Relaxed structures: I4/mcm CuAl2(101) on P21/c ZrO2(111)

4 cells of CuAl2(101) on 2 of ZrO2(111), with [10-1] along [10-1]; the film is strained by +4.9% and +2.9% in the plane and −3.6% along its normal. The learned potential PET-MAD placed the film on the substrate, for up to three pairs of terminations. DFT then relaxed up to 6 Å on each side of the interface, with the rest of the substrate held and the rest of the film rigid, and the same atoms of each slab alone.

The interface (56 Al, 28 Cu, 112 O and 56 Zr atoms), relaxed in r2SCAN+rVV10:
252
Lattice="4.2106 6.7692 0 -10.4429 6.7692 0 0 0 46.08" pbc="T T F"
O -1.206 1.42 7.105
O -4.322 8.189 7.105
O -9.359 6.332 7.416
O -2.032 6.332 7.416
O -7.26 8.879 7.363
O 0.067 8.879 7.363
O -5.835 5.473 7.613
O 1.492 5.473 7.613
Zr -4.005 6.472 8.049
Zr 3.321 6.472 8.049
Zr -7.607 6.897 8.111
Zr -0.28 6.897 8.111
Zr -2.244 2.649 8.296
Zr -5.36 9.418 8.296
Zr 1.758 3.42 8.374
Zr -1.358 10.19 8.374
O -3.645 4.296 8.708
O -6.761 11.065 8.708
O -0.312 3.42 8.754
O -3.428 10.189 8.754
O -5.659 7.636 9.226
O 1.668 7.636 9.226
O -8.627 8.316 9.366
O -1.301 8.316 9.366
O -7.869 5.911 9.894
O -0.542 5.911 9.894
O -3.482 6.562 10.096
O 3.845 6.562 10.096
O -5.646 4.109 10.321
O 1.681 4.109 10.321
O -2.215 3.119 10.513
O -5.331 9.889 10.513
Zr -0.352 4.11 10.833
Zr -3.468 10.879 10.833
Zr -3.73 4.585 10.95
Zr -6.846 11.354 10.95
Zr -8.918 7.319 11.12
Zr -1.591 7.319 11.12
Zr -5.016 7.774 11.23
Zr 2.31 7.774 11.23
O -0.002 1.996 11.561
O -3.118 8.765 11.561
O -7.016 7.738 11.753
O 0.31 7.738 11.753
O -1.9 5.327 11.959
O -5.017 12.096 11.959
O -4.76 6.011 12.219
O 2.567 6.011 12.219
O -4.214 3.557 12.682
O -7.33 10.326 12.682
O 0.249 4.26 12.939
O -2.867 11.029 12.939
O -1.967 1.884 13.174
O -5.083 8.653 13.174
O -8.98 7.597 13.35
O -1.653 7.597 13.35
Zr -7.072 8.574 13.719
Zr 0.254 8.574 13.719
Zr -0.054 2.285 13.796
Zr -3.17 9.054 13.796
Zr -5.205 4.997 13.955
Zr 2.122 4.997 13.955
Zr -1.303 5.477 14.032
Zr -4.419 12.246 14.032
O -6.722 6.454 14.4
O 0.605 6.454 14.4
O -3.292 5.398 14.576
O -6.408 12.167 14.576
O 1.819 3.022 14.812
O -1.297 9.791 14.812
O -1.045 3.725 15.069
O -4.161 10.495 15.069
O -0.495 1.243 15.522
O -3.611 8.012 15.522
O -6.475 8.716 15.779
O 0.852 8.716 15.779
O -8.691 6.34 16.014
O -1.365 6.34 16.014
O -5.261 5.284 16.19
O 2.066 5.284 16.19
Zr -3.353 6.261 16.559
Zr -6.777 6.74 16.636
Zr 0.549 6.74 16.636
Zr -6.47 13.03 16.559
Zr -1.486 2.684 16.795
Zr -4.602 9.453 16.795
Zr -8.026 9.933 16.872
Zr -0.7 9.933 16.872
O -3.003 4.141 17.24
O -6.119 10.91 17.24
O 0.427 3.085 17.416
O -2.689 9.854 17.416
O -4.905 7.478 17.652
O 2.422 7.478 17.652
O -7.768 8.181 17.909
O -0.442 8.181 17.909
O -7.219 5.699 18.362
O 0.108 5.699 18.362
O -2.756 6.403 18.619
O -5.872 13.172 18.619
O -4.972 4.026 18.854
O 2.355 4.026 18.854
O -1.542 2.97 19.03
O -4.658 9.739 19.03
Zr 0.366 3.948 19.399
Zr -2.751 10.717 19.399
Zr -3.058 4.427 19.476
Zr -6.175 11.196 19.476
Zr -8.21 7.14 19.635
Zr -0.883 7.14 19.635
Zr -1.191 0.85 19.712
Zr -4.307 7.619 19.712
O 0.716 1.828 20.08
O -2.4 8.597 20.08
O -6.296 7.54 20.256
O 1.03 7.54 20.256
O -1.186 5.164 20.492
O -4.302 11.933 20.492
O -4.05 5.868 20.749
O 3.277 5.868 20.749
O -3.508 3.395 21.201
O -6.607 10.163 21.207
O -2.141 10.85 21.445
O 0.933 4.079 21.487
O -1.247 1.69 21.712
O -4.374 8.463 21.68
O -8.271 7.428 21.887
O -0.944 7.421 21.872
Zr -6.368 8.394 22.233
Zr 0.963 8.414 22.21
Zr -2.461 8.868 22.283
Zr 0.641 2.107 22.376
Zr -4.494 4.849 22.48
Zr 2.82 4.836 22.457
Zr -7.921 5.305 22.54
Zr -0.623 5.286 22.592
O -6.025 6.25 22.913
O 1.281 6.31 22.907
O -5.717 12.067 23.078
O -2.593 5.207 23.154
O -7.914 9.641 23.318
O -0.583 9.626 23.344
O -3.476 10.283 23.511
O -0.359 3.546 23.637
O -2.901 7.829 24.011
O 0.323 1.107 24.179
O -2.61 1.794 24.246
O -5.791 8.461 24.262
O 2.725 5.152 24.646
O -7.971 6.019 24.566
O -0.635 6.17 24.626
O -4.582 5.111 24.778
Zr 1.272 6.659 25.069
Zr -5.746 12.743 25.12
Zr -2.675 6.148 25.167
Zr -6.13 6.56 25.204
Zr -3.957 9.283 25.201
Zr -4.211 3.034 25.347
Zr -0.729 2.482 25.417
Zr -7.353 9.833 25.356
O -5.446 10.667 25.509
O -2.362 4.02 25.875
O -2.026 9.674 25.935
O 1.082 3.236 25.999
O -4.263 7.361 26.135
O 3.138 7.17 26.173
O -7.313 8.023 26.234
O 0.538 8.137 26.42
Al -1.842 4.507 27.661
Al -2.074 9.527 27.756
Al 1.014 3.576 27.852
Al 3.181 6.405 27.857
Cu -1.817 6.946 27.936
Cu -6.449 5.484 27.951
Al -4.381 6.966 28.008
Al -7.105 7.84 27.972
Cu -6.96 10.775 28.072
Al 0.314 8.372 28.232
Cu -1.052 2.286 28.291
Al -4.766 12.077 28.295
Al -4.728 4.234 29.267
Al -0.029 5.846 29.32
Al -5.232 9.364 29.252
Al -9.813 7.703 29.431
Cu -2.787 5.714 29.732
Cu 2.01 7.456 29.73
Cu -7.908 9.264 29.731
Cu -3.121 10.743 29.66
Al -2.345 8.21 30.083
Al -1.993 3.297 30.214
Al 2.87 4.99 30.235
Al -7.04 6.515 30.224
Al 0.615 3.491 31.109
Al -4.552 6.885 31.188
Al 0.121 8.528 31.206
Al -5.016 11.927 31.206
Cu -4.101 9.469 31.498
Cu -3.684 4.437 31.56
Cu 1.083 6.124 31.551
Cu -8.765 7.871 31.596
Al -0.944 0.873 31.913
Al -6.221 4.208 31.935
Al -1.487 5.93 31.911
Al -6.633 9.338 31.897
Al -1.827 3.249 32.988
Al 2.89 4.942 32.988
Al -7.048 6.634 32.988
Al -2.332 8.326 32.988
Cu -4.418 3.07 33.362
Cu 0.298 4.762 33.362
Cu -9.639 6.455 33.362
Cu -4.923 8.147 33.362
Al 1.242 2.293 33.717
Al -3.979 5.677 33.717
Al 0.737 7.369 33.717
Al -4.484 10.754 33.717
Al -0.964 0.778 34.819
Al -6.185 4.163 34.819
Al -1.469 5.855 34.819
Al -6.691 9.24 34.819
Cu -0.551 3.386 35.148
Cu -5.772 6.771 35.148
Cu -1.056 8.463 35.148
Cu -6.278 11.848 35.148
Al -3.125 3.201 35.516
Al 1.591 4.894 35.516
Al -8.346 6.586 35.516
Al -3.63 8.278 35.516
Al 1.23 2.246 36.55
Al -3.991 5.631 36.55
Al 0.725 7.323 36.55
Al -4.496 10.707 36.55
Cu -1.372 2.008 36.972
Cu -6.593 5.393 36.972
Cu -1.877 7.085 36.972
Cu -7.098 10.469 36.972
Al -1.044 4.546 37.33
Al 3.672 6.239 37.33
Al -6.265 7.931 37.33
Al -1.549 9.623 37.33
Al -3.186 3.054 38.379
Al 1.53 4.746 38.379
Al -8.407 6.438 38.379
Al -3.691 8.131 38.379
Cu -2.814 5.675 38.783
Cu 1.902 7.367 38.783
Cu -8.036 9.059 38.783
Cu -3.32 10.751 38.783
Al 0.08 1.527 38.987
Al -5.141 4.912 38.987
Al -0.425 6.604 38.987
Al -5.647 9.989 38.987

The strained slab of I4/mcm CuAl2(101) alone (56 Al and 28 Cu atoms), relaxed in r2SCAN+rVV10:
84
Lattice="4.2106 6.7692 0 -10.4429 6.7692 0 0 0 25.6" pbc="T T F"
Al -1.763 4.587 7.107
Al 2.953 6.279 7.107
Al -6.984 7.971 7.107
Al -2.268 9.664 7.106
Cu -1.427 2.091 7.381
Cu -6.648 5.476 7.381
Cu -1.932 7.168 7.381
Cu -7.154 10.552 7.381
Al 0.691 3.535 7.815
Al -4.53 6.92 7.815
Al 0.186 8.612 7.815
Al -5.035 11.997 7.815
Al 0.327 0.909 8.82
Al -4.895 4.293 8.82
Al -0.179 5.986 8.82
Al -5.4 9.37 8.82
Cu -2.774 5.71 9.173
Cu 1.942 7.403 9.172
Cu -7.995 9.095 9.173
Cu -3.279 10.787 9.173
Al -1.872 3.243 9.544
Al 2.843 4.935 9.544
Al -7.094 6.627 9.544
Al -2.378 8.32 9.544
Al 0.68 3.435 10.663
Al -4.541 6.82 10.663
Al 0.175 8.512 10.663
Al -5.047 11.897 10.663
Cu -3.656 4.365 11.004
Cu 1.06 6.057 11.004
Cu -8.878 7.749 11.004
Cu -4.162 9.441 11.004
Al -1.016 0.801 11.365
Al -6.237 4.186 11.365
Al -1.521 5.878 11.365
Al -6.743 9.262 11.365
Al -1.883 3.18 12.429
Al 2.833 4.872 12.429
Al -7.104 6.564 12.429
Al -2.388 8.257 12.429
Cu -4.474 3.001 12.803
Cu 0.242 4.693 12.803
Cu -9.696 6.385 12.803
Cu -4.98 8.077 12.803
Al 1.186 2.223 13.158
Al -4.035 5.608 13.158
Al 0.681 7.3 13.158
Al -4.541 10.684 13.158
Al -1.02 0.709 14.26
Al -6.242 4.093 14.26
Al -1.526 5.785 14.26
Al -6.747 9.17 14.26
Cu -0.607 3.317 14.589
Cu -5.828 6.701 14.589
Cu -1.112 8.393 14.589
Cu -6.334 11.778 14.589
Al -3.181 3.132 14.957
Al 1.535 4.824 14.957
Al -8.403 6.516 14.957
Al -3.686 8.209 14.957
Al 1.174 2.176 15.991
Al -4.047 5.561 15.991
Al 0.669 7.253 15.991
Al -4.553 10.638 15.991
Cu -1.428 1.938 16.413
Cu -6.649 5.323 16.413
Cu -1.933 7.015 16.413
Cu -7.155 10.4 16.413
Al -1.1 4.477 16.771
Al 3.616 6.169 16.771
Al -6.321 7.861 16.771
Al -1.605 9.554 16.771
Al -3.242 2.984 17.82
Al 1.474 4.676 17.82
Al -8.464 6.369 17.82
Al -3.748 8.061 17.82
Cu -2.871 5.605 18.225
Cu 1.845 7.297 18.225
Cu -8.092 8.99 18.225
Cu -3.376 10.682 18.225
Al 0.024 1.458 18.428
Al -5.198 4.842 18.428
Al -0.482 6.534 18.428
Al -5.703 9.919 18.428
